Relaxed surfaces of CaSrAlLiMg2N4 (C2/m)

Miller indices refer to the conventional cell with roughly a = 12.1 Å, b = 7.0 Å, c = 12.1 Å, beta = 90.3°. A slab's termination, or an adsorbate's site, needn't be the most stable one. Unless it was free, the lattice is the bulk crystal's, which may come from another functional.

A (11-1) slab (8 Al, 8 Ca, 8 Li, 16 Mg, 32 N and 8 Sr atoms), relaxed in r2SCAN with the first 38 atoms held:
80
Lattice="6.953 0 0 3.2865 13.5727 0 0 0 25.2781" pbc="T T F"
Mg 3.317 5.116 10.505
Al 6.885 5.13 10.5
N 1.532 6.141 11.049
N 5.205 6.065 11.05
N 6.764 12.9 11.136
Ca 1.691 1.347 11.246
Ca 5.168 1.347 11.246
Sr 3.335 8.133 11.246
Sr 6.811 8.133 11.246
N 3.247 13.122 11.173
N 3.422 3.144 11.319
N 6.858 3.366 11.355
N 5.137 10.125 11.442
N 8.417 10.201 11.441
Mg 3.353 11.15 11.986
Al 6.737 11.136 11.991
Li 1.602 4.085 12.112
Mg 5.136 4.227 12.133
Al 3.273 13.428 13.145
Mg 6.659 13.418 13.145
Mg 1.577 6.428 13.158
Li 5.107 6.562 13.185
N 5.264 0.794 13.689
N 1.585 0.87 13.691
N 6.806 7.298 13.935
Ca 3.383 2.693 13.968
Ca 6.859 2.693 13.968
N 3.29 7.51 13.97
Sr 5.026 9.48 13.968
Sr 8.503 9.48 13.968
N 6.762 11.45 13.966
N 3.247 11.661 14.002
N 5.181 4.517 14.245
N 1.502 4.593 14.247
Mg 3.393 5.542 14.791
Al 6.779 5.531 14.791
Li 4.945 12.398 14.751
Mg 8.475 12.531 14.778
Mg 3.234 10.572 7.805
Mg 5.179 3.81 7.911
Li 1.674 3.88 7.855
Al 6.87 10.693 8.054
N 5.169 11.567 8.243
Sr 8.56 6.866 8.313
N 8.456 11.677 8.268
Ca 3.46 0.054 8.415
Sr 5.092 6.835 8.355
Ca 0.09 0.008 8.536
N 3.401 4.567 8.481
N 6.872 4.79 8.563
N 6.808 8.924 8.63
N 5.068 1.902 8.812
N 3.351 8.724 8.772
N 1.8 1.771 8.882
Al 3.36 2.804 9.364
Mg 6.993 2.811 9.383
Mg 5.03 9.757 9.416
Li 8.567 9.619 9.462
Mg 8.493 12.054 10.371
Li 5.084 12.16 10.396
Mg 1.689 1.204 15.716
Li 5.106 1.354 15.657
Al 3.346 7.863 15.942
Mg 6.655 7.857 15.927
N 3.369 2.238 16.333
N 4.899 8.904 16.445
N 6.861 2.039 16.467
N 8.582 8.76 16.532
Ca 5.122 3.889 16.73
Ca 1.622 3.954 16.69
N 6.788 5.838 16.71
N 3.295 6.08 16.789
Sr 6.65 10.858 16.828
N 8.501 12.886 16.924
N 4.845 13.006 16.973
Al 6.806 0.291 17.097
Sr 3.239 10.752 17.069
Mg 3.484 0.433 17.349
Mg 8.476 6.822 17.392
Li 5.025 6.713 17.453

A (101) slab (12 Al, 12 Ca, 12 Li, 24 Mg, 48 N and 12 Sr atoms), relaxed in r2SCAN:
120
Lattice="7.046 0 0 0 17.1588 0 0 0 28.15" pbc="T T F"
Sr 1.908 2.879 7.704
Ca 1.645 11.289 7.876
Mg 5.262 13.527 8.023
Mg 1.938 14.055 8.037
Mg 5.312 5.197 8.194
Mg 1.589 5.698 8.231
N 0.178 12.998 8.245
N 3.436 12.673 8.263
N 0.082 4.324 8.364
N 3.359 4.659 8.371
N 5.416 15.23 9.4
N 1.628 15.431 9.479
Sr 6.974 0.192 9.604
N 5.152 6.808 9.65
Sr 3.549 17.136 9.621
N 1.883 6.985 9.734
Al 0.019 14.251 9.687
Li 3.704 3.184 9.841
Li 6.823 11.623 9.773
Li 3.627 14.185 9.819
Al 3.5 5.823 9.891
Ca 6.994 8.5 9.86
Ca 3.574 8.72 9.873
Al 3.633 11.672 9.904
Al 6.966 3.257 9.976
Li 6.956 5.765 10.017
N 1.631 2.159 10.102
N 1.919 10.577 10.081
N 5.4 2.166 10.289
N 5.172 10.561 10.277
N 3.547 13.029 11.36
N 0.008 13.331 11.423
N 7.036 4.568 11.489
N 3.512 4.895 11.602
Mg 1.714 12.107 11.596
Mg 1.814 3.66 11.707
Mg 5.233 3.655 11.829
Mg 5.339 12.095 11.751
Sr 1.747 15.213 11.986
Sr 5.31 15.202 11.979
Mg 1.804 1.079 12.071
Mg 5.224 1.082 12.127
Ca 1.77 6.628 12.093
Ca 5.251 6.614 12.088
Mg 1.714 9.529 12.067
Mg 5.346 9.532 12.14
N 0.003 8.306 12.449
N 3.515 17.023 12.448
N 0 0.114 12.489
N 3.521 8.567 12.494
N 1.637 2.58 13.608
N 1.879 11.037 13.553
N 5.154 11.042 13.619
N 5.418 2.578 13.663
Al 0.006 1.481 13.887
Al 3.509 9.936 13.874
Li 0.023 9.97 13.948
Li 3.505 1.521 13.963
Ca 0.015 4.477 14.075
Ca 3.473 4.477 14.075
Sr 0.041 13.056 14.075
Sr 3.503 13.056 14.075
Li 3.505 7.433 14.187
Li 0.023 16.143 14.202
Al 0.006 7.473 14.263
Al 3.509 16.177 14.276
N 1.637 6.374 14.542
N 5.418 6.376 14.487
N 5.154 15.07 14.531
N 1.879 15.076 14.597
N 3.521 0.387 15.656
N 0.003 0.648 15.701
N 0 8.84 15.661
N 3.515 9.09 15.702
Mg 5.224 7.872 16.023
Mg 5.346 16.581 16.01
Ca 1.77 2.326 16.057
Ca 5.251 2.34 16.062
Mg 1.804 7.875 16.079
Mg 1.714 16.584 16.083
Sr 1.747 10.9 16.164
Sr 5.31 10.911 16.171
Mg 5.233 5.299 16.321
Mg 1.814 5.294 16.443
Mg 5.339 14.017 16.399
N 3.512 4.059 16.548
Mg 1.714 14.006 16.554
N 7.036 4.386 16.661
N 0.008 12.782 16.727
N 3.547 13.084 16.79
N 5.4 6.788 17.861
N 5.172 15.552 17.873
N 1.631 6.795 18.048
Li 6.956 3.189 18.133
N 1.919 15.536 18.069
Al 6.966 5.697 18.174
Al 3.633 14.441 18.246
Ca 3.574 0.234 18.277
Ca 6.994 0.454 18.29
Al 3.5 3.131 18.259
Li 3.704 5.77 18.309
Li 3.627 11.928 18.331
N 1.883 1.969 18.416
Li 6.823 14.49 18.377
N 5.152 2.146 18.5
Sr 6.974 8.762 18.546
Sr 3.549 8.977 18.529
Al 0.019 11.862 18.463
N 1.628 10.682 18.671
N 5.416 10.882 18.75
N 3.359 4.295 19.779
N 0.082 4.63 19.786
Mg 1.589 3.256 19.919
N 0.178 13.115 19.905
N 3.436 13.44 19.887
Mg 5.312 3.757 19.956
Mg 1.938 12.058 20.113
Mg 5.262 12.585 20.127
Ca 1.645 14.824 20.274
Sr 1.908 6.075 20.446

A (201) slab (8 Al, 8 Ca, 8 Li, 16 Mg, 32 N and 8 Sr atoms), relaxed in r2SCAN with the first 38 atoms held:
80
Lattice="7.046 0 0 3.523 13.6121 0 0 0 25.1736" pbc="T T F"
Li 7.046 3.033 10.476
Al 3.523 3.112 10.525
Mg 5.243 9.731 10.513
Mg 8.849 9.731 10.513
N 1.889 2.138 11.142
N 5.157 2.138 11.142
N 3.523 8.65 11.16
N 7.046 8.929 11.16
Sr 3.523 0.084 11.296
Sr 7.046 0.084 11.296
Ca 5.284 6.89 11.296
Ca 8.807 6.89 11.296
N 3.523 4.85 11.432
N 7.046 5.129 11.433
N 5.412 11.641 11.45
N 8.68 11.641 11.45
Mg 1.72 4.048 12.079
Mg 5.326 4.048 12.079
Li 3.523 10.746 12.116
Al 7.046 10.667 12.067
Li 7.046 8.322 13.057
Al 3.523 8.414 13.116
Mg 1.716 1.745 13.282
Mg 5.33 1.745 13.282
N 5.151 7.435 13.729
N 8.941 7.435 13.729
N 7.046 0.663 13.926
N 3.523 0.935 13.926
Ca 3.523 5.545 13.975
Ca 7.046 5.545 13.975
N 3.523 10.155 14.024
N 7.046 10.427 14.023
Sr 5.284 12.351 13.975
Sr 8.807 12.351 13.975
N 1.895 3.655 14.221
N 5.151 3.655 14.221
Mg 5.33 9.345 14.668
Mg 8.762 9.345 14.668
Li 3.523 10.879 7.717
Mg 1.857 4.511 8.067
Mg 5.189 4.511 8.067
Al 7.046 11.013 8.138
Sr 1.732 1.435 8.418
Sr 5.314 1.435 8.418
N 5.405 10.148 8.413
N 8.687 10.148 8.413
N 7.046 3.716 8.49
Ca 7.046 8.164 8.538
N 3.523 3.421 8.59
Ca 3.523 8.021 8.616
N 7.046 12.831 8.639
N 3.523 13.26 8.878
N 5.417 6.366 8.95
N 8.675 6.366 8.95
Mg 5.153 12.11 9.339
Mg 8.939 12.11 9.339
Al 7.046 5.407 9.513
Li 3.523 5.458 9.625
Al 3.523 2.686 14.817
Li 7.046 2.76 14.901
Li 3.523 0.293 15.751
Mg 5.403 6.992 15.824
Mg 8.689 6.992 15.824
Al 7.046 0.37 15.855
N 7.046 5.885 16.293
N 5.15 13.031 16.449
N 8.942 13.031 16.449
N 3.523 6.275 16.493
N 3.523 2.417 16.742
Ca 1.721 4.232 16.68
Ca 5.325 4.232 16.68
N 7.046 2.093 16.825
N 5.176 8.93 16.806
N 8.916 8.93 16.806
Sr 7.046 11.098 16.827
Al 3.523 8.08 17.033
Sr 3.523 11.095 16.992
Mg 1.86 1.307 17.287
Mg 5.186 1.307 17.287
Li 7.046 8.058 17.454

A (11-2) slab (12 Al, 12 Ca, 12 Li, 24 Mg, 48 N and 12 Sr atoms), relaxed in r2SCAN with the first 48 atoms held:
120
Lattice="6.953 0 0 -0.2837 17.1531 0 0 0 28.3249" pbc="T T F"
Mg 5.136 5.154 11.936
Ca 1.691 2.141 12.008
Ca 5.168 2.141 12.008
Li 1.602 5.013 11.96
Sr 1.55 10.718 12.008
Sr 5.026 10.718 12.008
Mg 4.916 16.281 12.081
Li 1.497 16.423 12.056
Mg 1.577 7.567 12.208
Li 5.107 7.702 12.192
N 3.478 0.191 12.546
N 6.914 0.414 12.51
N 3.29 8.85 12.636
N 6.806 8.638 12.669
N 1.567 14.81 13.717
N 4.847 14.882 13.692
N 5.181 6.1 13.846
N 1.502 6.172 13.824
Al 3.167 15.943 13.916
Mg -0.217 15.955 13.907
Mg 3.393 7.245 14.039
Al 6.779 7.235 14.042
Ca 3.383 4.282 14.162
Ca 6.859 4.282 14.162
Sr 3.241 12.859 14.162
Sr 6.718 12.859 14.162
Al -0.014 1.33 14.283
Mg 3.373 1.32 14.286
Al 3.315 9.775 14.409
Mg 6.699 9.763 14.418
N 5.264 2.392 14.5
N 1.585 2.465 14.479
N 1.635 10.836 14.633
N 4.915 10.908 14.608
N 3.192 16.868 15.689
N 6.63 17.08 15.656
N 6.805 8.151 15.815
N 3.288 8.373 15.779
Li 1.658 0.862 16.133
Mg 5.188 0.998 16.116
Mg 1.566 9.437 16.244
Ca 1.598 6.424 16.317
Ca 5.074 6.424 16.317
Li 4.985 9.295 16.269
Sr 1.456 15 16.317
Sr 4.932 15 16.317
Mg 1.63 3.41 16.389
Li 5.164 3.552 16.365
Sr 5.057 5.96 7.703
Li 5.021 13.011 7.681
Li 1.674 4.214 7.826
Ca 1.464 14.633 7.82
Mg 1.608 11.881 7.909
Mg 5.215 3.129 8.063
N -0.074 12.958 8.26
N 3.166 13.22 8.271
N 3.526 4.202 8.375
N 6.78 4.469 8.385
N 1.503 10.522 9.412
N 5.102 1.812 9.591
N 5.18 10.416 9.577
Mg 3.493 11.636 9.608
Al 6.694 11.586 9.611
N 1.824 1.729 9.732
Sr -0.117 8.531 9.74
Mg 0.141 2.938 9.761
Al 3.349 2.877 9.757
Sr 3.355 8.572 9.844
Ca 3.466 0.004 9.901
Ca 0.024 0.066 9.944
Al 3.353 14.203 9.939
Mg 6.521 14.176 9.923
Mg 3.23 5.455 10.05
Al -0.023 5.489 10.058
N 1.571 15.259 10.055
N 5.184 6.527 10.151
N 4.858 15.355 10.219
N 1.526 6.608 10.32
N 3.259 12.812 11.334
N -0.196 12.592 11.358
N 3.425 3.878 11.504
N 6.861 4.107 11.471
Mg 1.505 13.857 11.735
Li 4.937 13.745 11.858
Mg 4.967 11.841 16.483
Li 1.517 12.016 16.54
N 6.86 4.442 16.827
N 3.349 4.67 16.799
N 3.251 12.894 16.946
N 6.676 13.108 16.927
N 1.559 2.01 18
N 4.886 10.416 18.065
N 5.22 1.921 18.219
Mg 3.38 3.073 18.288
Al 6.873 3.053 18.276
N 1.597 10.354 18.3
Ca 6.659 8.525 18.397
Al 3.275 11.49 18.37
Mg 6.676 11.501 18.393
Sr 3.361 0.009 18.505
Mg 6.784 5.634 18.504
Al 3.415 5.659 18.522
Ca 3.328 8.539 18.471
Sr 6.95 0.011 18.648
N 4.994 6.782 18.646
Mg 3.165 14.079 18.648
Al -0.197 14.1 18.662
N 1.723 6.602 18.769
N 1.379 15.226 18.806
N 5.06 15.049 18.938
N 6.773 4.12 19.906
N 3.53 4.37 19.93
N 3.156 12.517 20.007
N -0.079 12.763 20.036
Mg 1.637 4.885 20.232
Li 5.107 5.533 20.248
Mg 4.977 13.278 20.361
Li 1.489 13.929 20.404
Ca 1.481 11.23 20.599
Sr 5.081 2.774 20.742
